Relaxed structures: R-3m NaYS2(0001) on Fm-3m CeO2(111)

2 cells of NaYS2(0001) on 2 of CeO2(111), with [11-20] along [10-1]; the film is strained by −3.1% and −3.1% in the plane and +2.4% along its normal. The learned potential PET-MAD placed the film on the substrate, for up to three pairs of terminations. DFT then relaxed up to 6 Å on each side of the interface, with the rest of the substrate held and the rest of the film rigid, and the same atoms of each slab alone.

The interface (12 Ce, 6 Na, 24 O, 12 S and 6 Y atoms), relaxed in r2SCAN+rVV10:
60
Lattice="3.8341 0 0 0 6.6408 0 0 0 51.2" pbc="T T F"
O 0.004 0.002 6.566
O 1.921 3.322 6.566
Ce 1.919 1.106 7.321
Ce 0.002 4.427 7.321
O 0.002 2.215 8.119
O 1.919 5.535 8.119
O 1.918 1.107 9.64
O 0.001 4.428 9.64
Ce 3.832 2.216 10.436
Ce 1.915 5.536 10.436
O 0 0 11.21
O 1.917 3.32 11.21
O 0 2.214 12.773
O 1.917 5.534 12.773
Ce 0 0 13.556
Ce 1.917 3.32 13.556
O 1.917 1.107 14.338
O 0 4.427 14.338
O 0 0 15.903
O 1.917 3.32 15.903
Ce 1.917 1.107 16.686
Ce 0 4.427 16.686
O 0 2.214 17.469
O 1.917 5.534 17.469
O 1.917 1.104 19.033
O 0 4.432 19.048
Ce 0 2.226 19.823
Ce 1.917 5.527 19.824
O 3.833 0.029 20.61
O 1.916 3.293 20.625
O 1.916 5.485 22.118
O 3.833 2.277 22.199
Ce 3.833 0.025 22.885
Ce 1.916 3.303 22.999
O 1.916 1.033 23.643
O 3.833 4.546 23.763
Na 1.913 5.636 25.28
S 1.913 3.367 26.599
S 3.83 0.126 26.654
Y 1.913 1.212 28.209
Y 3.83 4.491 28.172
S 1.913 5.613 29.741
S 3.83 2.305 29.773
Na 3.83 0.086 31.556
Na 1.913 3.406 31.556
S 1.913 1.194 33.346
S 3.83 4.514 33.346
Y 3.831 2.299 34.912
Y 1.914 5.619 34.912
S 3.83 0.085 36.478
S 1.913 3.406 36.478
Na 1.913 1.192 38.267
Na 3.83 4.513 38.267
S 3.829 2.315 40.058
S 1.912 5.603 40.065
Y 3.829 0.104 41.606
Y 1.912 3.389 41.64
S 1.913 1.197 43.166
S 3.829 4.506 43.212
Na 1.913 5.647 44.603

The strained slab of R-3m NaYS2(0001) alone (6 Na, 12 S and 6 Y atoms), relaxed in r2SCAN+rVV10:
24
Lattice="3.8341 0 0 0 6.6408 0 0 0 33.6" pbc="T T F"
Na 1.911 5.602 7.112
S 3.828 0.105 8.5
S 1.911 3.412 8.547
Y 1.913 1.221 10.069
Y 3.829 4.505 10.107
S 1.911 5.648 11.647
S 3.828 2.294 11.653
Na 3.826 0.097 13.441
Na 1.909 3.417 13.441
S 1.909 1.205 15.231
S 3.826 4.526 15.231
Y 3.827 2.31 16.797
Y 1.91 5.631 16.797
S 3.827 0.097 18.363
S 1.91 3.417 18.363
Na 1.909 1.204 20.153
Na 3.826 4.524 20.153
S 3.825 2.327 21.943
S 1.909 5.615 21.951
Y 3.825 0.116 23.491
Y 1.909 3.401 23.525
S 1.91 1.208 25.051
S 3.826 4.518 25.097
Na 1.91 5.659 26.488
